Relaxed structures: Ibam Ba2ZnAs2(010) on P42/nmc HfO2(101)

1 cell of Ba2ZnAs2(010) on 2 of HfO2(101), with [001] along [10-1]; the film is strained by +3.6% and −4.2% in the plane and −0.1% along its normal. The learned potential PET-MAD placed the film on the substrate, for up to three pairs of terminations. DFT then relaxed up to 6 Å on each side of the interface, with the rest of the substrate held and the rest of the film rigid, and the same atoms of each slab alone.

The interface (16 As, 16 Ba, 28 Hf, 56 O and 8 Zn atoms), relaxed in r2SCAN+rVV10:
124
Lattice="0 6.265 0 -7.1284 0 0 0 0 60.48" pbc="T T F"
O -5.362 5.683 7.548
O -1.798 5.683 7.548
O -3.564 2.238 7.751
O 0 2.238 7.751
Hf -5.352 1.302 8.382
Hf -1.788 1.302 8.382
Hf -7.116 4.524 8.478
Hf -3.552 4.524 8.478
O -5.343 3.644 9.063
O -1.779 3.644 9.063
O -3.57 0.114 9.307
O -0.006 0.114 9.307
O -5.35 1.509 10.449
O -1.786 1.509 10.449
O -7.126 4.261 10.712
O -3.562 4.261 10.712
Hf -5.347 3.38 11.308
Hf -1.783 3.38 11.308
Hf -7.127 0.277 11.352
Hf -3.563 0.277 11.352
O -5.346 5.679 11.935
O -1.782 5.679 11.935
O -3.564 2.149 12.202
O 0 2.149 12.202
O -5.346 3.565 13.392
O -1.782 3.565 13.392
O -3.564 0.022 13.676
O 0 0.022 13.676
Hf -3.564 2.3 14.267
Hf 0 2.3 14.267
Hf -5.346 5.433 14.267
Hf -1.782 5.433 14.267
O -5.346 1.446 14.858
O -1.782 1.446 14.858
O -3.564 4.168 15.142
O 0 4.168 15.142
O -5.346 5.593 16.323
O -1.782 5.593 16.323
O -3.564 2.05 16.607
O 0 2.05 16.607
Hf -5.346 1.196 17.198
Hf -1.782 1.196 17.198
Hf -3.564 4.328 17.198
Hf 0 4.328 17.198
O -5.346 3.474 17.789
O -1.782 3.474 17.789
O -3.564 6.196 18.073
O 0 6.196 18.073
O -5.346 1.356 19.254
O -1.782 1.356 19.254
O -3.564 4.077 19.539
O 0 4.077 19.539
Hf -3.564 0.091 20.129
Hf 0 0.091 20.129
Hf -5.346 3.223 20.129
Hf -1.782 3.223 20.129
O -5.346 5.502 20.72
O -1.782 5.502 20.72
O -3.564 1.959 21.004
O 0 1.959 21.004
O -5.391 3.361 22.209
O -1.736 3.417 22.182
O -7.085 6.056 22.459
O -3.614 6.104 22.499
Hf -5.355 5.207 22.994
Hf -3.511 2.07 23.071
Hf -0.065 2.188 23.074
Hf -1.764 5.299 23.151
O -1.756 1.177 23.389
O -5.38 1.341 23.755
O -3.469 3.956 23.909
O -0.13 4.008 24.071
O -5.308 5.33 25.024
O -1.878 5.546 25.26
O -3.405 1.724 25.377
O -0.167 1.86 25.474
Hf -5.355 0.983 25.789
Hf -3.606 4.227 25.896
Hf -0.004 4.145 26.153
Hf -1.773 0.993 26.445
O -5.29 3.124 26.539
O -1.871 3.386 26.79
O -6.952 6.076 26.884
O -3.875 5.949 27.025
Ba -5.655 0.75 29.16
Ba -2.959 4.05 29.222
As -2.067 0.911 29.393
As -6.467 3.943 29.546
Zn -0.704 2.412 30.941
Zn -0.694 5.522 30.96
As -6.454 0.832 32.442
As -2.187 3.994 32.405
Ba -2.903 0.86 32.802
Ba -5.663 3.965 32.83
Ba -6.497 0.846 35.809
Ba -2.094 3.992 35.812
As -2.888 0.868 36.207
As -5.705 3.967 36.212
Zn -4.292 2.416 37.678
Zn -4.294 5.552 37.664
As -5.704 0.836 39.128
As -2.877 3.999 39.125
Ba -2.087 0.855 39.53
Ba -6.499 3.981 39.525
Ba -5.658 0.859 42.523
Ba -2.933 3.978 42.52
As -2.141 0.834 42.923
As -6.452 4 42.918
Zn -0.73 2.42 44.375
Zn -0.727 5.549 44.389
As -6.442 0.866 45.836
As -2.14 3.969 45.839
Ba -2.935 0.848 46.236
Ba -5.651 3.988 46.241
Ba -6.557 0.855 49.185
Ba -2.061 3.983 49.195
As -2.865 0.848 49.609
As -5.756 3.984 49.614
Zn -4.308 2.419 50.983
Zn -4.311 5.553 50.986
As -5.726 0.852 52.458
As -2.894 3.983 52.46
Ba -2.286 0.852 52.927
Ba -6.331 3.985 52.927

The strained slab of Ibam Ba2ZnAs2(010) alone (16 As, 16 Ba and 8 Zn atoms), relaxed in r2SCAN+rVV10:
40
Lattice="0 6.265 0 -7.1284 0 0 0 0 38.4" pbc="T T F"
Ba -5.825 0.898 7.329
Ba -2.825 4.031 7.328
As -2.206 0.899 7.748
As -6.447 4.03 7.749
Zn -0.762 2.464 9.208
Zn -0.762 5.597 9.208
As -6.452 0.898 10.611
As -2.201 4.033 10.612
Ba -3.006 0.903 10.995
Ba -5.65 4.03 11.001
Ba -6.538 0.907 13.996
Ba -2.135 4.053 13.998
As -2.929 0.929 14.393
As -5.746 4.028 14.399
Zn -4.332 2.477 15.864
Zn -4.335 5.614 15.85
As -5.745 0.897 17.314
As -2.918 4.06 17.311
Ba -2.128 0.916 17.716
Ba -6.54 4.042 17.711
Ba -5.699 0.92 20.709
Ba -2.974 4.039 20.707
As -2.182 0.895 21.11
As -6.493 4.061 21.104
Zn -0.771 2.481 22.561
Zn -0.768 5.61 22.576
As -6.483 0.927 24.022
As -2.181 4.03 24.025
Ba -2.975 0.909 24.422
Ba -5.692 4.049 24.428
Ba -6.598 0.916 27.371
Ba -2.102 4.044 27.381
As -2.906 0.909 27.796
As -5.797 4.045 27.801
Zn -4.349 2.48 29.169
Zn -4.352 5.614 29.172
As -5.767 0.913 30.644
As -2.935 4.044 30.646
Ba -2.327 0.913 31.113
Ba -6.372 4.047 31.113
